Relaxed structures from a DFT study of Rh on Si's site in SiC (P63mc)

They can include metastable forms and reference structures, such as a clean host or a free molecule. Learned potentials proposed many of the starting structures, and made any amorphous part.

A periodic cell (C48RhSi47, charge -1, net moment 2 μB), relaxed in HSE06:
96
Lattice="0 0 10.0772 9.2335 5.3309 0 0 10.6619 0" pbc="T T T"
Si 1.545 2.672 0.002
Si 4.617 2.668 0.002
Si 3.081 5.33 0.004
Si 6.157 5.331 0.002
Si 1.535 7.996 0
Si 4.619 7.999 0.003
Si 3.071 10.663 0
Si 9.232 10.658 0.002
Si 7.699 13.327 0.004
C 1.675 2.751 1.836
C 7.586 8.02 1.825
C 9.194 15.883 1.832
C 0.001 5.33 1.889
C 6.142 5.322 1.888
C 3.085 5.356 1.891
C 1.534 7.994 1.889
C 4.6 7.998 1.89
C 3.075 10.665 1.888
C 6.15 10.659 1.888
C 4.638 13.321 1.889
C 7.684 13.309 1.891
Rh 0.004 1.779 2.502
Si 3.086 1.79 2.518
Si 1.554 4.447 2.519
Si 4.608 4.438 2.515
Si 7.681 4.434 2.521
Si 3.074 7.117 2.516
Si 6.145 7.099 2.518
Si 1.528 9.776 2.517
Si 4.61 9.77 2.514
Si 7.692 9.764 2.515
Si 6.159 12.428 2.516
Si 9.226 12.437 2.515
C 3.082 1.78 4.415
C 1.543 4.445 4.416
C 4.614 4.441 4.412
C 0 7.106 4.412
C 3.076 7.108 4.411
C 6.152 7.107 4.415
C 1.535 9.774 4.413
C 4.615 9.773 4.411
C 7.693 9.767 4.411
C 6.156 12.436 4.411
C 7.693 15.099 4.418
C 0.007 1.777 4.578
Si 0.001 5.326 5.032
Si 3.077 5.331 5.037
Si 6.157 5.33 5.033
Si 1.539 7.998 5.033
Si 4.616 7.996 5.033
Si 3.075 10.666 5.032
Si 6.157 10.659 5.032
Si 4.617 13.325 5.037
Si 7.694 13.325 5.035
Si 1.538 2.665 5.055
Si 9.23 5.34 5.053
Si 7.702 7.986 5.05
C 1.558 2.677 6.948
C -0.001 5.33 6.922
C 3.081 5.335 6.924
C 6.156 5.33 6.922
C 1.544 7.993 6.922
C 4.614 7.995 6.921
C 7.678 8.006 6.944
C 0.002 10.642 6.946
C 3.077 10.662 6.922
C 6.155 10.666 6.92
C 4.624 13.327 6.924
C 7.695 13.325 6.923
Si 1.54 0.892 7.56
Si 0.003 3.553 7.559
Si 3.092 3.561 7.563
Si 1.54 6.217 7.557
Si 4.62 6.22 7.558
Si 7.697 6.219 7.554
Si 0.004 8.872 7.561
Si 3.079 8.886 7.557
Si 6.146 8.892 7.558
Si 7.696 11.549 7.557
Si 4.616 11.551 7.556
Si 6.16 14.215 7.559
C 0.001 3.559 9.448
C 3.096 3.564 9.439
C 7.687 6.215 9.439
C 0.003 8.87 9.44
C 6.144 8.893 9.437
C 1.541 6.218 9.453
C 4.619 6.222 9.453
C 3.077 8.882 9.452
C 1.542 11.551 9.451
C 4.616 11.553 9.453
C 7.692 11.55 9.453
C 6.161 14.214 9.453
Si 9.226 5.331 10.064
Si 7.691 7.992 10.059
Si 6.153 10.658 10.076

A periodic cell (C48RhSi47, charge -2, net moment 3 μB), relaxed in HSE06:
96
Lattice="0 0 10.0772 9.2335 5.3309 0 0 10.6619 0" pbc="T T T"
Si 1.544 2.668 0.009
Si 4.617 2.671 0.008
Si 3.083 5.327 0.008
Si 6.163 5.335 0.005
Si 1.534 7.993 0.008
Si 4.618 8.002 0.008
Si 7.688 7.999 0.007
Si 0 10.654 0.008
Si 3.071 10.665 0.004
Si 6.15 10.659 0.008
Si 9.232 10.654 0.004
Si 7.701 13.326 0.008
C 1.687 2.75 1.825
C 7.544 8.081 1.823
C 9.232 15.821 1.824
C 3.089 5.35 1.893
C 6.152 5.329 1.888
C 1.549 7.974 1.894
C 4.591 7.998 1.893
C 3.08 10.659 1.887
C 6.141 10.682 1.894
C 9.231 10.665 1.887
C 4.64 13.327 1.893
C 7.684 13.305 1.893
Si 3.071 1.788 2.509
Si 1.544 4.43 2.51
Si 4.614 4.441 2.512
Si 3.076 7.107 2.514
Si 6.16 7.119 2.509
Rh 9.232 7.108 2.511
Si 1.524 9.771 2.51
Si 4.613 9.773 2.511
Si 7.685 9.761 2.51
Si 6.155 12.438 2.514
Si 9.231 12.436 2.511
Si 7.707 15.103 2.51
C 3.079 1.779 4.413
C 1.54 4.442 4.413
C 4.614 4.441 4.413
C 0 7.108 4.412
C 3.079 7.105 4.412
C 6.152 7.11 4.413
C 1.539 9.767 4.413
C 4.617 9.773 4.412
C 7.689 9.776 4.413
C 6.154 12.44 4.412
C 7.695 15.1 4.413
C 9.232 7.107 4.594
Si 0.002 0.014 5.044
Si 1.526 2.658 5.047
Si 4.613 2.662 5.033
Si 0 5.325 5.026
Si 3.074 5.328 5.033
Si 6.161 5.333 5.026
Si 1.542 7.996 5.032
Si 4.618 7.995 5.031
Si 7.707 7.991 5.045
Si 3.073 10.664 5.027
Si 6.157 10.663 5.033
Si 7.694 13.329 5.031
C 1.557 2.676 6.947
C 3.083 5.333 6.923
C 6.157 5.331 6.92
C 1.542 7.989 6.922
C 4.612 7.996 6.922
C 7.674 8.009 6.945
C 0.001 10.638 6.945
C 3.077 10.66 6.92
C 6.151 10.667 6.923
C 9.232 10.662 6.92
C 4.622 13.329 6.923
C 7.694 13.323 6.921
Si 1.537 0.889 7.561
Si 0 3.551 7.561
Si 3.089 3.559 7.564
Si 1.541 6.214 7.557
Si 4.621 6.221 7.558
Si 7.7 6.222 7.559
Si 0.003 8.871 7.562
Si 3.076 8.885 7.558
Si 6.145 8.893 7.563
Si 7.694 11.548 7.558
Si 4.613 11.553 7.558
Si 6.16 14.217 7.558
C 0.001 3.559 9.447
C 3.097 3.565 9.437
C 7.692 6.217 9.446
C 0.003 8.863 9.434
C 6.138 8.898 9.435
C 1.544 11.548 9.447
C 1.544 6.215 9.452
C 4.62 6.224 9.453
C 3.075 8.882 9.453
C 7.691 11.549 9.453
C 4.616 11.556 9.452
C 6.162 14.215 9.453

A periodic cell (C48RhSi47, charge -3, net moment 2 μB), relaxed in HSE06:
96
Lattice="0 0 10.0772 9.2335 5.3309 0 0 10.6619 0" pbc="T T T"
Si 1.52 2.655 0.036
Si 4.613 2.672 0.01
Si 0 5.317 0.005
Si 3.081 5.323 0.01
Si 6.166 5.337 0.003
Si 9.23 5.352 0.026
Si 1.53 7.997 0.007
Si 4.623 8.005 0.008
Si 7.711 7.983 0.025
Si 3.066 10.669 0.005
Si 6.153 10.653 0.007
Si 7.706 13.328 0.008
C 1.694 2.754 1.829
C 7.532 8.083 1.808
C 9.228 15.808 1.81
C 6.151 5.328 1.887
C 3.087 5.352 1.895
C 1.547 7.973 1.894
C 4.588 7.999 1.894
C 3.078 10.66 1.889
C 6.14 10.68 1.894
C 9.232 10.662 1.888
C 4.64 13.325 1.895
C 7.682 13.302 1.894
Si 3.061 1.793 2.513
Si 1.544 4.419 2.513
Si 4.612 4.44 2.508
Si 3.074 7.109 2.51
Si 6.168 7.122 2.502
Rh 9.223 7.103 2.502
Si 7.687 9.747 2.506
Si 1.513 9.778 2.506
Si 4.611 9.774 2.509
Si 6.154 12.435 2.51
Si 9.231 12.435 2.509
Si 7.714 15.108 2.503
C 3.083 1.779 4.418
C 1.543 4.445 4.418
C 4.615 4.441 4.41
C 0 7.107 4.412
C 3.078 7.109 4.411
C 6.153 7.11 4.409
C 1.539 9.77 4.412
C 4.616 9.773 4.412
C 7.69 9.774 4.411
C 6.157 12.44 4.41
C 7.695 15.102 4.41
C 0.009 1.78 4.637
Si 0.003 0.027 5.042
Si 1.521 2.654 5.05
Si 3.076 5.33 5.032
Si 6.164 5.336 5.022
Si 1.539 8.001 5.029
Si 4.621 7.993 5.029
Si 7.72 7.984 5.04
Si 3.071 10.666 5.026
Si 6.16 10.661 5.029
Si 9.232 10.652 5.025
Si 4.615 13.325 5.032
Si 7.696 13.333 5.029
C -0.001 5.328 6.919
C 3.081 5.334 6.922
C 6.154 5.331 6.916
C 1.541 7.987 6.919
C 4.609 7.998 6.92
C 7.668 8.012 6.944
C 0.002 10.633 6.945
C 3.078 10.663 6.92
C 6.151 10.667 6.919
C 4.625 13.329 6.923
C 7.694 13.321 6.92
C 1.568 2.681 6.952
Si 1.536 0.892 7.564
Si 0.001 3.546 7.562
Si 3.092 3.56 7.575
Si 6.162 3.557 7.558
Si 1.539 6.214 7.559
Si 4.62 6.222 7.558
Si 7.7 6.222 7.557
Si 0.002 8.872 7.567
Si 3.073 8.887 7.558
Si 6.144 8.892 7.566
Si 7.695 11.546 7.557
Si 4.615 11.554 7.56
C 0.001 3.562 9.441
C 3.097 3.564 9.44
C 7.686 6.214 9.434
C 0.003 8.864 9.43
C 6.139 8.897 9.429
C 1.547 11.547 9.443
C 1.543 6.216 9.453
C 4.619 6.226 9.453
C 3.075 8.884 9.452
C 7.693 11.548 9.451
C 4.617 11.555 9.454
C 6.163 14.214 9.453

A periodic cell (C48RhSi47, charge +1), relaxed in DD-RSH-CAM:
96
Lattice="0 0 10.0772 9.2335 5.3309 0 0 10.6619 0" pbc="T T T"
Si 4.614 2.666 0.001
Si -0.001 5.339 0.002
Si 3.073 5.335 0.002
Si 6.149 5.331 0.001
Si 1.538 8.001 0.001
Si 4.613 7.999 0.002
Si 3.079 10.664 0
Si 6.156 10.668 0.001
Si 7.69 13.33 0.002
C 1.587 2.697 1.865
C 4.611 2.667 1.891
C -0.001 5.344 1.894
C 3.075 5.335 1.892
C 6.144 5.331 1.895
C 1.538 7.999 1.891
C 4.606 8 1.891
C 7.625 8.039 1.861
C 3.083 10.661 1.891
C 6.152 10.67 1.89
C 7.689 13.326 1.891
C 9.229 15.923 1.863
Si 4.605 4.44 2.529
Si 7.662 4.43 2.537
Si 1.533 4.473 2.538
Si 3.074 7.112 2.527
Si 6.124 7.096 2.537
Rh 9.223 7.109 2.502
Si 1.564 9.763 2.537
Si 4.62 9.772 2.525
Si 7.694 9.811 2.536
Si 3.097 12.423 2.538
Si 6.152 12.443 2.526
Si 9.228 12.451 2.527
C 3.08 1.778 4.422
C 4.611 4.444 4.421
C 7.686 4.44 4.423
C 1.538 4.452 4.422
C 3.074 7.112 4.417
C 6.145 7.111 4.422
C 1.54 9.772 4.422
C 4.615 9.776 4.417
C 7.69 9.784 4.421
C 6.152 12.441 4.417
C 9.231 12.444 4.419
C 9.228 7.111 4.481
Si 1.56 2.682 5.046
Si 4.62 2.669 5.046
Si 3.079 5.339 5.047
Si 6.148 5.333 5.047
Si 1.539 7.995 5.047
Si 4.608 8.002 5.047
Si 7.667 8.015 5.047
Si 3.08 10.662 5.048
Si 6.149 10.669 5.046
Si 9.232 10.671 5.048
Si 7.69 13.324 5.046
Si 9.231 15.968 5.047
C 1.539 2.67 6.931
C 4.616 2.668 6.932
C 3.076 5.335 6.933
C 6.15 5.333 6.93
C 9.231 5.333 6.932
C 1.537 7.999 6.932
C 4.613 7.999 6.933
C 7.69 8.002 6.931
C 3.079 10.664 6.931
C 6.154 10.666 6.931
C 9.232 10.668 6.931
C 7.691 13.33 6.931
Si 3.083 3.56 7.559
Si 6.154 3.556 7.564
Si 1.539 6.224 7.564
Si 4.614 6.223 7.564
Si 7.688 6.221 7.551
Si 3.076 8.888 7.563
Si 6.147 8.892 7.558
Si 9.232 8.894 7.551
Si 1.543 11.551 7.551
Si 4.617 11.554 7.563
Si 7.693 11.555 7.563
Si 9.232 14.213 7.558
C 1.54 0.89 9.447
C 7.688 6.221 9.448
C 9.232 8.895 9.447
C 3.08 3.56 9.455
C 6.153 3.556 9.459
C 1.539 6.225 9.459
C 4.614 6.223 9.46
C 3.077 8.889 9.458
C 6.149 8.892 9.453
C 4.616 11.553 9.458
C 7.695 11.555 9.459
C 9.231 14.214 9.453
Si 1.534 2.668 10.039
Si 9.23 5.334 10.039
Si 7.691 8.001 10.038

A periodic cell (C48RhSi47, net moment 1 μB), relaxed in DD-RSH-CAM:
96
Lattice="0 0 10.0772 9.2335 5.3309 0 0 10.6619 0" pbc="T T T"
Si 1.533 2.662 -0.001
Si 3.075 5.333 0.006
Si 3.074 10.661 0
Si 9.232 10.659 0.001
Si 4.617 13.324 0.005
C 7.594 8.01 1.82
C 9.194 15.895 1.816
C 1.619 2.712 1.897
C 0 5.33 1.891
C 3.074 5.341 1.893
C 6.136 5.319 1.885
C 1.533 7.995 1.887
C 4.597 7.997 1.887
C 3.077 10.662 1.89
C 6.151 10.657 1.887
C 4.623 13.319 1.892
C 7.685 13.309 1.887
Si 4.603 4.434 2.52
Si 1.542 4.459 2.544
Si 3.071 7.112 2.519
Si 6.129 7.092 2.512
Rh 9.22 7.098 2.508
Si 1.536 9.774 2.515
Si 4.613 9.768 2.518
Si 7.694 9.77 2.517
Si 3.094 12.433 2.543
Si 6.155 12.429 2.519
Si 9.227 12.439 2.518
Si 7.668 15.088 2.511
C 4.618 4.443 4.414
C 7.698 4.446 4.407
C 1.549 4.456 4.431
C 0.002 7.11 4.413
C 3.082 7.112 4.412
C 6.16 7.109 4.407
C 1.542 9.775 4.408
C 4.62 9.774 4.413
C 7.696 9.776 4.41
C 3.094 12.442 4.43
C 6.161 12.441 4.412
C 0.045 1.806 4.522
Si 0.003 5.335 5.04
Si 3.087 5.339 5.046
Si 6.158 5.332 5.033
Si 1.543 7.998 5.034
Si 4.622 7.997 5.035
Si 7.7 8.006 5.038
Si 0.01 10.664 5.036
Si 3.083 10.663 5.039
Si 6.158 10.665 5.035
Si 4.628 13.331 5.045
Si 7.698 13.331 5.035
Si 1.57 2.685 5.067
C 0.001 5.332 6.927
C 3.083 5.334 6.933
C 6.156 5.33 6.92
C 1.542 7.994 6.921
C 4.616 7.997 6.923
C 7.693 8.002 6.927
C 0.004 10.658 6.926
C 3.078 10.662 6.926
C 6.155 10.665 6.922
C 4.622 13.329 6.933
C 7.695 13.326 6.922
C 1.559 2.678 6.953
Si 7.694 6.219 7.542
Si 0.003 8.877 7.548
Si 6.151 8.89 7.55
Si 1.543 0.893 7.559
Si 0.005 3.555 7.559
Si 3.092 3.561 7.575
Si 1.542 6.219 7.56
Si 4.621 6.222 7.558
Si 3.078 8.886 7.557
Si 7.695 11.549 7.557
Si 4.618 11.551 7.56
Si 6.16 14.216 7.558
C 7.682 6.211 9.429
C -0.001 8.869 9.431
C 6.143 8.89 9.434
C 3.083 3.557 9.467
C 1.539 6.219 9.455
C 4.615 6.221 9.453
C 3.076 8.884 9.453
C 9.231 8.885 9.454
C 1.537 11.548 9.454
C 4.616 11.549 9.456
C 7.693 11.547 9.453
C 6.156 14.212 9.453
Si 9.218 5.322 10.037
Si 7.68 7.986 10.038
Si 6.15 5.327 10.072
Si 1.534 7.997 10.073
Si 4.614 7.997 10.075
Si 6.154 10.658 10.074
Si 7.695 13.323 10.075

A periodic cell (C48RhSi47, charge -1, net moment 2 μB), relaxed in DD-RSH-CAM:
96
Lattice="0 0 10.0772 9.2335 5.3309 0 0 10.6619 0" pbc="T T T"
Si 1.548 2.673 0.002
Si 4.618 2.669 0.002
Si 3.081 5.33 0.004
Si 6.157 5.331 0.001
Si 1.535 7.995 0
Si 4.618 7.999 0.003
Si 3.071 10.663 0
Si 9.232 10.657 0.002
Si 7.699 13.326 0.004
C 1.675 2.75 1.835
C 7.585 8.017 1.825
C 9.192 15.884 1.83
C 0.002 5.329 1.89
C 6.143 5.322 1.889
C 3.085 5.357 1.891
C 1.534 7.996 1.889
C 4.599 7.999 1.89
C 3.075 10.666 1.888
C 6.151 10.658 1.888
C 4.64 13.321 1.89
C 7.685 13.308 1.891
Rh 0.001 1.778 2.501
Si 3.086 1.792 2.517
Si 1.555 4.446 2.518
Si 4.608 4.438 2.515
Si 3.073 7.118 2.516
Si 6.143 7.099 2.518
Si 1.527 9.778 2.517
Si 4.609 9.77 2.514
Si 7.693 9.762 2.515
Si 6.159 12.428 2.516
Si 9.226 12.436 2.515
Si 7.681 15.094 2.52
C 3.081 1.781 4.415
C 1.543 4.444 4.416
C 4.614 4.441 4.412
C 0 7.106 4.412
C 3.076 7.109 4.411
C 6.153 7.107 4.415
C 1.534 9.775 4.413
C 4.615 9.773 4.411
C 7.694 9.767 4.412
C 6.156 12.436 4.411
C 7.693 15.1 4.417
C 0.007 1.778 4.578
Si 0.002 5.325 5.032
Si 3.077 5.331 5.036
Si 6.157 5.33 5.032
Si 1.539 7.999 5.033
Si 4.616 7.996 5.032
Si 3.075 10.667 5.031
Si 6.157 10.659 5.032
Si 4.617 13.325 5.036
Si 7.695 13.325 5.034
Si 1.537 2.664 5.056
Si 9.23 5.341 5.054
Si 7.703 7.986 5.053
C 1.559 2.678 6.949
C 0 5.33 6.922
C 3.081 5.335 6.924
C 6.156 5.33 6.922
C 1.544 7.993 6.921
C 4.614 7.995 6.921
C 7.677 8.007 6.946
C 0.002 10.641 6.947
C 3.076 10.662 6.922
C 6.155 10.666 6.92
C 4.624 13.327 6.923
C 7.695 13.324 6.922
Si 1.54 0.892 7.561
Si 0.003 3.552 7.56
Si 3.093 3.561 7.563
Si 1.54 6.217 7.557
Si 4.62 6.22 7.558
Si 7.697 6.219 7.554
Si 0.004 8.871 7.561
Si 3.079 8.887 7.556
Si 6.145 8.893 7.559
Si 7.696 11.549 7.557
Si 4.616 11.551 7.556
Si 6.16 14.215 7.558
C 0.002 3.558 9.45
C 3.098 3.565 9.438
C 7.687 6.215 9.44
C 0.003 8.869 9.44
C 6.143 8.894 9.438
C 1.542 0.89 9.452
C 1.542 6.218 9.453
C 4.619 6.223 9.453
C 3.076 8.883 9.452
C 7.692 11.549 9.453
C 4.616 11.553 9.453
C 6.162 14.214 9.453
Si 9.226 5.329 10.062
Si 7.689 7.992 10.058
Si 6.152 10.659 10.076

A periodic cell (C48RhSi47, charge -2, net moment 3 μB), relaxed in DD-RSH-CAM:
96
Lattice="0 0 10.0772 9.2335 5.3309 0 0 10.6619 0" pbc="T T T"
Si 1.548 2.671 0.009
Si 4.618 2.672 0.007
Si 3.084 5.328 0.008
Si 6.164 5.335 0.005
Si 1.534 7.991 0.008
Si 4.617 8.002 0.007
Si 7.684 8.002 0.007
Si 0 10.65 0.008
Si 3.07 10.665 0.004
Si 6.149 10.66 0.008
Si 9.232 10.653 0.004
Si 7.701 13.325 0.007
C 1.69 2.752 1.825
C 7.54 8.083 1.822
C 9.232 15.817 1.823
C 6.155 5.33 1.889
C 3.091 5.351 1.893
C 1.549 7.971 1.893
C 4.589 8 1.893
C 3.077 10.66 1.888
C 6.138 10.684 1.894
C 9.231 10.661 1.888
C 4.642 13.328 1.893
C 7.684 13.303 1.893
Si 3.073 1.791 2.508
Si 1.548 4.431 2.508
Si 4.616 4.442 2.511
Si 3.076 7.107 2.513
Si 6.157 7.122 2.508
Rh 9.232 7.108 2.512
Si 1.522 9.767 2.508
Si 4.611 9.774 2.511
Si 7.681 9.762 2.508
Si 6.155 12.438 2.514
Si 9.231 12.434 2.511
Si 7.709 15.099 2.508
C 3.077 1.779 4.412
C 1.54 4.441 4.412
C 4.615 4.441 4.412
C 0 7.108 4.411
C 3.079 7.105 4.411
C 6.153 7.111 4.412
C 1.538 9.767 4.413
C 4.616 9.773 4.412
C 7.689 9.775 4.412
C 6.154 12.44 4.412
C 7.696 15.101 4.413
C 9.231 7.107 4.599
Si 0.002 0.014 5.048
Si 4.613 2.662 5.032
Si 0 5.325 5.026
Si 3.074 5.328 5.032
Si 6.161 5.333 5.025
Si 1.542 7.997 5.031
Si 4.618 7.995 5.03
Si 7.707 7.99 5.048
Si 3.072 10.665 5.026
Si 6.157 10.663 5.032
Si 7.694 13.329 5.03
Si 1.525 2.657 5.051
C 3.083 5.334 6.922
C 6.158 5.332 6.92
C 1.542 7.988 6.921
C 4.612 7.997 6.92
C 7.673 8.009 6.948
C 0.001 10.637 6.947
C 3.076 10.66 6.92
C 6.15 10.668 6.922
C 9.232 10.661 6.92
C 4.622 13.329 6.922
C 7.693 13.322 6.92
C 1.558 2.676 6.95
Si 1.537 0.889 7.563
Si 0 3.551 7.563
Si 3.09 3.56 7.564
Si 1.541 6.213 7.557
Si 4.621 6.221 7.558
Si 7.7 6.222 7.562
Si 0.003 8.87 7.562
Si 3.076 8.885 7.558
Si 6.144 8.894 7.563
Si 7.694 11.548 7.558
Si 4.613 11.554 7.557
Si 6.161 14.217 7.558
C 3.099 3.566 9.436
C 7.694 6.218 9.449
C 0.003 8.861 9.434
C 6.136 8.899 9.434
C 1.542 11.549 9.45
C 0.001 3.557 9.45
C 1.544 6.214 9.452
C 4.621 6.225 9.453
C 3.074 8.883 9.453
C 7.691 11.547 9.453
C 4.615 11.557 9.452
C 6.163 14.215 9.453

A periodic cell (C48RhSi47, charge -3, net moment 2 μB), relaxed in DD-RSH-CAM:
96
Lattice="0 0 10.0772 9.2335 5.3309 0 0 10.6619 0" pbc="T T T"
Si 1.523 2.656 0.038
Si 4.614 2.673 0.009
Si 0 5.317 0.005
Si 3.083 5.324 0.009
Si 6.167 5.337 0.003
Si 9.23 5.349 0.028
Si 1.53 7.996 0.007
Si 4.623 8.006 0.008
Si 7.709 7.985 0.027
Si 3.066 10.669 0.005
Si 6.152 10.653 0.007
Si 7.706 13.328 0.007
C 1.696 2.756 1.829
C 7.529 8.085 1.809
C 9.228 15.805 1.811
C 6.153 5.329 1.887
C 3.089 5.353 1.894
C 1.547 7.97 1.893
C 4.587 8.001 1.894
C 3.075 10.662 1.889
C 6.137 10.681 1.894
C 9.232 10.659 1.889
C 4.643 13.326 1.894
C 7.683 13.299 1.894
Si 3.063 1.796 2.511
Si 1.548 4.419 2.511
Si 4.614 4.441 2.506
Si 3.074 7.109 2.509
Si 6.165 7.125 2.5
Rh 9.223 7.102 2.508
Si 7.682 9.749 2.504
Si 1.512 9.774 2.505
Si 4.609 9.775 2.508
Si 6.154 12.435 2.509
Si 9.231 12.432 2.509
Si 7.715 15.103 2.501
C 3.081 1.779 4.416
C 1.542 4.444 4.416
C 4.615 4.441 4.409
C -0.001 7.107 4.411
C 3.078 7.109 4.41
C 6.154 7.109 4.408
C 1.538 9.771 4.411
C 4.616 9.773 4.411
C 7.69 9.773 4.41
C 6.157 12.44 4.409
C 7.695 15.103 4.409
C 0.007 1.78 4.64
Si 0.003 0.025 5.046
Si 3.075 5.33 5.03
Si 6.163 5.335 5.022
Si 1.54 8.002 5.028
Si 4.621 7.993 5.028
Si 7.719 7.984 5.044
Si 3.071 10.666 5.026
Si 6.16 10.661 5.027
Si 9.232 10.652 5.024
Si 4.615 13.325 5.031
Si 7.695 13.333 5.029
Si 1.522 2.655 5.052
C -0.001 5.327 6.919
C 3.081 5.334 6.921
C 6.154 5.332 6.916
C 1.541 7.987 6.918
C 4.609 7.997 6.919
C 7.668 8.012 6.946
C 0.002 10.633 6.947
C 3.078 10.663 6.92
C 6.151 10.667 6.918
C 4.625 13.329 6.921
C 7.694 13.321 6.919
C 1.568 2.681 6.954
Si 1.536 0.891 7.566
Si 0.001 3.546 7.564
Si 3.093 3.561 7.575
Si 6.162 3.557 7.558
Si 1.54 6.214 7.559
Si 4.62 6.221 7.558
Si 7.7 6.222 7.56
Si 0.003 8.871 7.567
Si 3.073 8.887 7.558
Si 6.143 8.893 7.566
Si 7.695 11.546 7.557
Si 4.615 11.554 7.559
C 0.002 3.561 9.444
C 3.099 3.565 9.44
C 7.688 6.215 9.437
C 0.004 8.864 9.43
C 6.139 8.898 9.429
C 1.546 11.548 9.446
C 1.544 6.215 9.453
C 4.62 6.226 9.453
C 3.075 8.885 9.452
C 7.693 11.547 9.451
C 4.617 11.556 9.454
C 6.165 14.215 9.453
